Relaxed crystal structures

ZrMoO4 (I41md), relaxed in r2SCAN:
{"group": "I4_1md", "cell": {"a": 6.775, "c": 6.348}, "sites": [["Zr", "4a", 0, 0, 0], ["Mo", "4a", 0, 0, 0.5003], ["O", "8b", 0, 0.2973, 0.5089], ["O", "8b", 0, 0.3057, -0.0031]]}

ZrMoO4 (P21/c), relaxed in r2SCAN:
{"group": "P2_1/c", "cell": {"a": 12.1, "b": 4.874, "c": 5.734, "beta": 122.43}, "sites": [["Mo", "4e", 0.1064, 0.9896, 0.0199], ["Zr", "4e", 0.3669, 0.0033, 0.0042], ["O", "4e", 0.0523, 0.2262, 0.2302], ["O", "4e", 0.1831, 0.7894, 0.8183], ["O", "4e", 0.2871, 0.1824, 0.214], ["O", "4e", 0.4481, 0.8128, 0.8019]]}

ZrMoO4 (P21/c), relaxed in r2SCAN:
{"group": "P2_1/c", "cell": {"a": 10.202, "b": 5.055, "c": 5.457, "beta": 102.41}, "sites": [["Mo", "4e", 0.1095, 0.9876, 0.9395], ["Zr", "4e", 0.382, 0.0285, 0.7174], ["O", "4e", 0.0538, 0.2211, 0.1983], ["O", "4e", 0.1957, 0.803, 0.675], ["O", "4e", 0.2872, 0.1733, 0.0085], ["O", "4e", 0.4717, 0.7532, 0.5194]]}

ZrMoO4 (P21/c), relaxed in r2SCAN:
{"group": "P2_1/c", "cell": {"a": 29.726, "b": 5.061, "c": 5.455, "beta": 91.39}, "sites": [["Mo", "4e", 0.0367, 0.9917, 0.9009], ["Mo", "4e", 0.1231, 0.0096, 0.5972], ["Mo", "4e", 0.1965, 0.9887, 0.3982], ["Zr", "4e", 0.2881, 0.032, 0.0782], ["Zr", "4e", 0.3667, 0.963, 0.5699], ["Zr", "4e", 0.4609, 0.0397, 0.2485], ["O", "4e", 0.0186, 0.2097, 0.1864], ["O", "4e", 0.0617, 0.8108, 0.5934], ["O", "4e", 0.0982, 0.189, 0.9038], ["O", "4e", 0.1417, 0.7863, 0.3148], ["O", "4e", 0.1785, 0.2157, 0.6817], ["O", "4e", 0.2255, 0.8056, 0.1001], ["O", "4e", 0.2563, 0.1688, 0.4059], ["O", "4e", 0.3189, 0.7592, 0.8432], ["O", "4e", 0.3367, 0.2526, 0.7932], ["O", "4e", 0.4039, 0.8036, 0.2678], ["O", "4e", 0.4236, 0.1962, 0.5497], ["O", "4e", 0.4918, 0.7529, 0.0203]]}

ZrMoO4 (P21/c), relaxed in r2SCAN:
{"group": "P2_1/c", "cell": {"a": 10.008, "b": 5.022, "c": 5.433, "beta": 91.33}, "sites": [["Mo", "4e", 0.1071, 0.9836, 0.8975], ["Zr", "4e", 0.3822, 0.0322, 0.2336], ["O", "4e", 0.0478, 0.2678, 0.139], ["O", "4e", 0.2001, 0.7999, 0.1821], ["O", "4e", 0.2822, 0.1842, 0.9121], ["O", "4e", 0.4734, 0.7525, 0.4703]]}

ZrMoO4 (P-421m), relaxed in r2SCAN:
{"group": "P-42_1m", "cell": {"a": 4.886, "c": 12.026}, "sites": [["Mo", "2c", 0, 0.5, 0.955], ["Mo", "2c", 0, 0.5, 0.1636], ["Zr", "2c", 0, 0.5, 0.4291], ["Zr", "2c", 0, 0.5, 0.699], ["O", "4e", 0.2214, 0.7214, 0.0594], ["O", "4e", 0.194, 0.694, 0.2954], ["O", "4e", 0.194, 0.694, 0.566], ["O", "4e", 0.2092, 0.7092, 0.8304]]}

ZrMoO4 (P21/c), relaxed in r2SCAN:
{"group": "P2_1/c", "cell": {"a": 30.706, "b": 4.869, "c": 5.738, "beta": 94.11}, "sites": [["Mo", "4e", 0.0356, 0.9915, 0.9151], ["Mo", "4e", 0.1195, 0.0097, 0.6418], ["Mo", "4e", 0.1907, 0.9916, 0.4701], ["Zr", "4e", 0.2775, 0.0016, 0.1926], ["Zr", "4e", 0.3664, -0.0007, 0.9163], ["Zr", "4e", 0.4555, 0.0005, 0.639], ["O", "4e", 0.0175, 0.2204, 0.1822], ["O", "4e", 0.0605, 0.799, 0.6278], ["O", "4e", 0.0948, 0.2008, 0.9285], ["O", "4e", 0.138, 0.7778, 0.3775], ["O", "4e", 0.1729, 0.2246, 0.7372], ["O", "4e", 0.2163, 0.7893, 0.191], ["O", "4e", 0.2509, 0.1824, 0.4827], ["O", "4e", 0.3048, 0.8101, 0.911], ["O", "4e", 0.3392, 0.1892, 0.2002], ["O", "4e", 0.3938, 0.8088, 0.6339], ["O", "4e", 0.4281, 0.1915, 0.9212], ["O", "4e", 0.4828, 0.8082, 0.3568]]}

ZrMoO4 (P21/c), relaxed in r2SCAN:
{"group": "P2_1/c", "cell": {"a": 30, "b": 5.017, "c": 5.535, "beta": 89.03}, "sites": [["Mo", "4e", 0.0364, 0.9918, 0.8942], ["Mo", "4e", 0.1219, 0.0092, 0.5746], ["Mo", "4e", 0.1947, 0.9947, 0.3604], ["Zr", "4e", 0.2823, -0.0091, 0.0187], ["Zr", "4e", 0.3756, 0.0316, 0.6991], ["Zr", "4e", 0.4535, 0.9643, 0.1726], ["O", "4e", 0.0182, 0.2133, 0.1792], ["O", "4e", 0.0614, 0.8065, 0.586], ["O", "4e", 0.097, 0.1932, 0.8819], ["O", "4e", 0.1408, 0.7827, 0.2949], ["O", "4e", 0.1764, 0.2234, 0.6417], ["O", "4e", 0.2207, 0.7858, 0.0709], ["O", "4e", 0.2563, 0.1769, 0.3387], ["O", "4e", 0.3143, 0.8182, 0.7236], ["O", "4e", 0.3425, 0.1807, 0.0249], ["O", "4e", 0.4058, 0.7561, 0.4612], ["O", "4e", 0.4238, 0.2512, 0.402], ["O", "4e", 0.4901, 0.8003, 0.865]]}
